Relaxed point defects in Cu2P7 (C2/m)

Each is one defect in a periodic cell, named by the atoms that it adds and removes. Nearby atoms may have rearranged, and its site needn't be the most stable one. Unless it was free, the lattice is the bulk crystal's, which may come from another functional.

Ti in place of one P atom (Cu24P83Ti, charge +1), relaxed in HSE06:
108
Lattice="-6.3229 10.8644 -0.0012 -6.3229 -10.8644 -0.0012 -4.4103 0 13.9659" pbc="T T T"
P -5.257 -5.554 0.309
P -11.576 -1.953 0.261
P -5.26 -1.697 0.268
P -5.263 1.677 0.27
P -5.257 5.542 0.261
Cu -8.454 -3.62 0.448
Cu -2.13 -0.011 0.426
P -11.655 1.881 0.454
Cu -8.473 3.614 0.481
P -8.399 -7.279 0.592
P -8.46 0.023 0.602
P -8.444 7.232 0.587
P -5.623 -5.957 2.427
P -11.888 -2.516 2.364
P -5.541 -1.138 2.374
P -5.602 1.118 2.371
P -5.562 6.089 2.364
Ti -6.137 -8.355 2.797
Cu -8.678 -7.247 2.848
P -8.548 -3.61 2.837
P -2.255 0.053 2.812
Cu -8.745 0.028 2.874
P -8.66 3.576 2.86
Cu -8.709 7.234 2.863
P -9.893 -5.301 3.113
P -9.918 -1.936 3.114
P -3.561 -1.688 3.122
P -3.635 1.704 3.125
P -10.076 1.918 3.121
P -9.935 5.334 3.136
Cu -7.427 -3.603 4.935
Cu -13.725 0.035 4.857
Cu -7.468 3.623 4.918
P -7.523 -7.307 4.961
P -7.54 0.005 4.964
P -7.52 7.233 4.962
P -10.489 -5.392 5.241
P -10.519 -1.862 5.247
P -4.159 -1.749 5.257
P -10.487 1.839 5.273
P -4.211 1.774 5.262
P -10.513 5.41 5.261
P -5.267 3.634 5.644
P -5.244 -3.597 5.662
P -11.576 0.005 5.671
P -8.443 -9.044 5.908
P -8.387 -5.473 5.853
P -8.43 -1.759 5.892
P -8.391 1.771 5.901
Cu -11.739 3.6 5.94
P -8.418 5.478 5.898
P -8.381 9.016 5.874
Cu -11.737 -3.632 5.98
Cu -5.429 -0.004 5.979
P -8.606 -5.489 8.036
Cu -5.295 -3.623 7.987
Cu -11.629 -0.001 7.995
Cu -5.296 3.624 7.97
P -8.636 -9 8.083
P -8.629 -1.756 8.064
P -8.611 1.762 8.069
P -8.624 5.483 8.07
P -8.604 9.02 8.053
P -11.78 -3.636 8.308
P -5.464 -0.007 8.305
P -11.788 3.609 8.283
P -6.526 -5.4 8.705
P -6.537 -1.861 8.696
P -12.843 -1.777 8.709
P -12.866 1.764 8.706
P -6.521 1.853 8.698
P -6.532 5.38 8.704
P -9.517 -7.229 8.983
Cu -9.586 -3.628 8.994
P -9.517 0.005 8.987
Cu -3.273 -0.004 9.012
Cu -9.597 3.618 9.001
P -9.506 7.257 8.973
P -7.151 -5.33 10.841
P -7.138 -1.947 10.828
P -13.462 -1.684 10.84
P -13.465 1.688 10.843
P -7.12 1.932 10.832
P -7.129 5.308 10.84
P -8.496 -3.634 11.102
P -14.82 0.004 11.117
Cu -8.316 -0.004 11.094
P -8.476 3.618 11.121
Cu -8.329 7.244 11.085
Cu -8.347 -7.258 11.179
P -11.485 -6.116 11.618
P -5.167 -2.512 11.587
P -11.494 -1.127 11.61
P -11.491 1.13 11.598
P -5.145 2.498 11.581
P -11.495 6.095 11.594
P -8.639 -0.008 13.364
P -8.63 7.228 13.359
P -8.686 -7.32 13.484
Cu -8.632 -3.639 13.507
Cu -14.971 0.007 13.527
Cu -8.613 3.608 13.522
P -11.799 -5.548 13.719
P -5.49 -1.951 13.687
P -11.829 -1.676 13.713
P -11.823 1.698 13.694
P -5.466 1.893 13.667
P -11.824 5.535 13.697

Ti in place of one P atom (Cu24P83Ti, atomic moments summing to 0.9 μB), relaxed in HSE06:
108
Lattice="-6.3229 10.8644 -0.0012 -6.3229 -10.8644 -0.0012 -4.4103 0 13.9659" pbc="T T T"
P -5.23 -5.518 0.272
P -11.559 -1.945 0.254
P -5.244 -1.698 0.258
P -5.256 1.678 0.266
P -5.252 5.543 0.262
Cu -8.441 -3.622 0.444
Cu -2.122 -0.013 0.425
P -11.635 1.875 0.416
Cu -8.481 3.615 0.48
P -8.372 -7.276 0.591
P -8.443 0.007 0.598
P -8.43 7.245 0.582
P -5.619 -5.804 2.39
P -11.883 -2.504 2.357
P -5.543 -1.149 2.365
P -5.596 1.107 2.364
P -5.565 6.103 2.361
Ti -6.119 -8.203 2.728
Cu -8.731 -7.245 2.843
P -8.55 -3.604 2.836
P -2.25 0.027 2.816
Cu -8.751 0.028 2.87
P -8.678 3.571 2.867
Cu -8.694 7.24 2.86
P -9.901 -5.29 3.113
P -9.915 -1.929 3.118
P -3.566 -1.695 3.125
P -3.628 1.683 3.122
P -10.072 1.893 3.126
P -9.926 5.356 3.122
Cu -7.429 -3.609 4.937
Cu -13.737 0.011 4.885
Cu -7.471 3.617 4.917
P -7.519 -7.302 4.954
P -7.528 -0.005 4.962
P -7.509 7.235 4.967
P -10.491 -5.395 5.244
P -10.511 5.411 5.244
P -10.513 -1.86 5.253
P -4.162 -1.756 5.26
P -10.485 1.834 5.266
P -4.207 1.767 5.258
P -5.267 3.627 5.637
P -5.245 -3.602 5.665
P -11.574 -0.002 5.677
P -8.386 -5.481 5.848
P -8.436 -9.043 5.894
P -8.421 -1.762 5.89
P -8.395 1.757 5.899
Cu -11.728 3.602 5.945
P -8.416 5.478 5.89
P -8.386 9.006 5.879
Cu -11.73 -3.632 5.984
Cu -5.424 -0.008 5.981
P -8.597 -5.493 8.031
Cu -5.286 -3.623 7.987
Cu -11.616 -0.008 7.996
Cu -5.291 3.621 7.964
P -8.622 -9.004 8.07
P -8.617 -1.759 8.061
P -8.602 1.757 8.063
P -8.62 5.48 8.062
P -8.599 9.012 8.056
P -11.772 -3.639 8.31
P -5.452 -0.003 8.307
P -11.777 3.61 8.282
P -6.516 -5.401 8.699
P -6.523 -1.858 8.691
P -12.836 -1.781 8.706
P -12.852 1.761 8.7
P -6.517 1.853 8.698
P -6.528 5.378 8.7
P -9.507 -7.235 8.973
Cu -9.573 -3.631 8.986
P -9.503 0.001 8.988
Cu -3.259 -0.006 9.007
Cu -9.586 3.615 8.999
P -9.497 7.251 8.978
P -7.14 -5.328 10.833
P -7.12 -1.942 10.82
P -13.45 -1.688 10.834
P -13.459 1.686 10.835
P -7.118 1.935 10.83
P -7.123 5.304 10.836
P -8.478 -3.625 11.089
P -14.807 -0.004 11.111
Cu -8.308 -0.004 11.089
P -8.475 3.619 11.119
Cu -8.316 7.24 11.087
Cu -8.342 -7.256 11.158
P -11.476 -6.122 11.605
P -5.151 -2.513 11.579
P -11.481 -1.126 11.597
P -11.486 1.13 11.595
P -5.144 2.497 11.574
P -11.488 6.095 11.593
P -8.629 -0.006 13.36
P -8.62 7.228 13.361
P -8.689 -7.307 13.456
Cu -8.605 -3.62 13.477
Cu -14.955 0.008 13.515
Cu -8.595 3.611 13.526
P -11.776 -5.543 13.706
P -5.473 -1.944 13.676
P -11.81 -1.681 13.699
P -11.82 1.695 13.693
P -5.444 1.891 13.662
P -11.82 5.537 13.697

Ti in place of one P atom (Cu24P83Ti, charge -1, atomic moments summing to 1.5 μB), relaxed in HSE06:
108
Lattice="-6.3229 10.8644 -0.0012 -6.3229 -10.8644 -0.0012 -4.4103 0 13.9659" pbc="T T T"
P -11.555 -1.939 0.249
P -5.223 -5.521 0.289
P -5.241 -1.704 0.254
P -5.261 1.675 0.269
P -5.256 5.543 0.264
Cu -8.438 -3.624 0.441
Cu -2.121 -0.01 0.425
P -11.641 1.857 0.428
Cu -8.493 3.615 0.488
P -8.374 -7.278 0.58
P -8.446 -0.002 0.599
P -8.43 7.25 0.583
P -5.632 -5.786 2.403
P -11.882 -2.49 2.354
P -5.541 -1.16 2.363
P -5.598 1.095 2.366
P -5.568 6.117 2.362
Ti -6.146 -8.231 2.768
Cu -8.787 -7.23 2.821
P -8.552 -3.593 2.835
P -2.245 0.035 2.821
Cu -8.754 0.042 2.87
P -8.671 3.584 2.882
Cu -8.687 7.245 2.861
P -9.908 -5.276 3.113
P -9.915 -1.916 3.119
P -3.559 -1.689 3.126
P -3.636 1.685 3.124
P -10.064 1.903 3.105
P -9.928 5.365 3.1
P -7.526 -7.318 4.935
Cu -7.426 -3.617 4.937
Cu -13.74 0.007 4.898
Cu -7.464 3.621 4.923
P -7.521 -0.013 4.964
P -7.502 7.237 4.972
P -10.485 -5.394 5.249
P -10.476 1.834 5.239
P -10.508 5.411 5.225
P -10.513 -1.855 5.254
P -4.161 -1.759 5.26
P -4.212 1.764 5.263
P -5.264 3.629 5.641
P -5.24 -3.605 5.667
P -11.568 0.004 5.677
P -8.375 -5.499 5.84
P -8.44 -9.043 5.897
P -8.418 -1.766 5.889
P -8.394 1.752 5.893
Cu -11.721 3.598 5.939
P -8.418 5.479 5.886
P -8.385 9.002 5.881
Cu -11.724 -3.631 5.986
Cu -5.422 -0.012 5.986
P -8.592 -5.495 8.024
Cu -5.284 -3.622 7.988
Cu -11.614 -0.007 7.995
Cu -5.288 3.622 7.968
P -8.626 -9.004 8.072
P -8.617 -1.758 8.06
P -8.598 1.754 8.055
P -8.62 5.481 8.058
P -8.6 9.011 8.056
P -11.77 -3.641 8.312
P -5.451 -0.003 8.311
P -11.776 3.608 8.276
P -6.513 -5.403 8.698
P -6.523 -1.857 8.691
P -12.834 -1.782 8.704
P -12.854 1.762 8.7
P -6.518 1.853 8.7
P -6.53 5.378 8.702
P -9.504 -7.231 8.977
Cu -9.569 -3.634 8.983
P -9.5 0.002 8.989
Cu -3.257 -0.007 9.009
Cu -9.583 3.612 8.993
P -9.495 7.251 8.981
P -7.14 -5.329 10.832
P -7.12 -1.944 10.82
P -13.447 -1.689 10.832
P -13.463 1.687 10.836
P -7.116 1.939 10.83
P -7.121 5.301 10.838
P -8.476 -3.626 11.089
P -14.804 -0.008 11.112
Cu -8.305 -0.002 11.09
P -8.479 3.619 11.114
Cu -8.312 7.238 11.091
Cu -8.347 -7.255 11.166
P -11.471 -6.122 11.603
P -5.151 -2.514 11.578
P -11.478 -1.125 11.594
P -11.492 1.131 11.6
P -5.144 2.501 11.572
P -11.49 6.095 11.596
P -8.629 -0.007 13.362
P -8.621 7.228 13.364
P -8.708 -7.316 13.46
Cu -8.604 -3.626 13.475
Cu -14.958 0.013 13.509
Cu -8.593 3.609 13.525
P -11.767 -5.547 13.709
P -5.47 -1.942 13.675
P -11.808 -1.683 13.695
P -11.827 1.693 13.7
P -5.434 1.89 13.661
P -11.825 5.537 13.7

Ti in place of one P atom (Cu24P83Ti, charge -2, atomic moments summing to 2 μB), relaxed in HSE06:
108
Lattice="-6.3229 10.8644 -0.0012 -6.3229 -10.8644 -0.0012 -4.4103 0 13.9659" pbc="T T T"
P -5.221 -5.516 0.288
P -11.55 -1.932 0.26
P -5.244 -1.704 0.259
P -5.267 1.676 0.276
P -5.25 5.547 0.278
Cu -8.44 -3.621 0.448
Cu -2.113 -0.007 0.425
P -11.601 1.872 0.379
Cu -8.499 3.616 0.499
P -8.366 -7.287 0.579
P -8.449 0.002 0.61
P -8.424 7.252 0.596
P -5.639 -5.851 2.39
P -11.881 -2.478 2.366
P -5.555 -1.165 2.367
P -5.596 1.092 2.373
P -5.567 6.129 2.374
Ti -6.237 -8.289 2.652
Cu -8.828 -7.227 2.808
P -8.551 -3.587 2.839
P -2.248 0.01 2.813
Cu -8.786 0.06 2.881
P -8.708 3.551 2.888
Cu -8.702 7.219 2.87
P -9.905 -5.269 3.122
P -9.914 -1.913 3.134
P -3.573 -1.707 3.118
P -3.629 1.671 3.125
P -10.14 1.895 3.129
P -9.947 5.339 3.107
P -7.472 -7.369 4.872
Cu -7.436 -3.631 4.945
Cu -13.706 -0.002 4.857
Cu -7.466 3.604 4.915
P -7.519 -0.013 4.971
P -7.507 7.223 4.975
P -10.518 5.397 5.237
P -10.469 -5.403 5.262
P -10.506 -1.866 5.274
P -4.162 -1.767 5.26
P -10.489 1.83 5.269
P -4.174 1.751 5.269
P -5.249 3.609 5.633
P -5.244 -3.613 5.664
P -11.565 -0.015 5.691
P -8.382 -9.058 5.852
P -8.367 -5.525 5.865
P -8.405 -1.772 5.893
P -8.399 1.747 5.9
P -8.42 5.464 5.88
P -8.383 8.998 5.877
Cu -11.726 -3.645 5.988
Cu -5.413 -0.01 5.988
Cu -11.713 3.605 5.985
P -8.641 -8.972 8.045
Cu -5.293 -3.613 7.985
Cu -11.615 0 8.007
Cu -5.287 3.627 7.964
P -8.631 -5.456 8.068
P -8.624 -1.759 8.069
P -8.607 1.765 8.062
P -8.628 5.485 8.056
P -8.612 9.016 8.056
P -11.778 -3.626 8.314
P -5.449 0.007 8.315
P -11.797 3.631 8.307
P -6.538 -5.379 8.703
P -12.844 -1.77 8.701
P -6.525 -1.845 8.697
P -12.873 1.771 8.694
P -6.523 1.862 8.698
P -6.534 5.384 8.694
P -9.508 -7.2 8.998
Cu -9.594 -3.607 9.03
P -9.498 0.009 8.997
Cu -3.249 0.011 9.001
Cu -9.595 3.621 9.004
P -9.505 7.256 8.981
P -7.148 -5.31 10.835
P -7.113 -1.928 10.833
P -13.455 -1.686 10.831
P -13.475 1.694 10.83
P -7.115 1.944 10.833
P -7.124 5.305 10.834
Cu -8.35 -7.235 11.146
P -8.47 -3.598 11.117
P -14.81 -0.006 11.107
Cu -8.308 0.007 11.097
P -8.478 3.623 11.117
Cu -8.318 7.239 11.091
P -11.473 -6.112 11.599
P -5.144 -2.509 11.588
P -11.486 -1.12 11.596
P -11.503 1.136 11.599
P -5.142 2.513 11.565
P -11.496 6.099 11.603
P -8.687 -7.286 13.422
P -8.629 -0.004 13.37
P -8.621 7.231 13.368
Cu -8.599 -3.619 13.49
Cu -14.947 0.008 13.493
Cu -8.593 3.608 13.533
P -11.767 -5.546 13.71
P -5.465 -1.94 13.684
P -11.811 -1.679 13.699
P -11.834 1.695 13.702
P -5.412 1.887 13.661
P -11.82 5.54 13.709
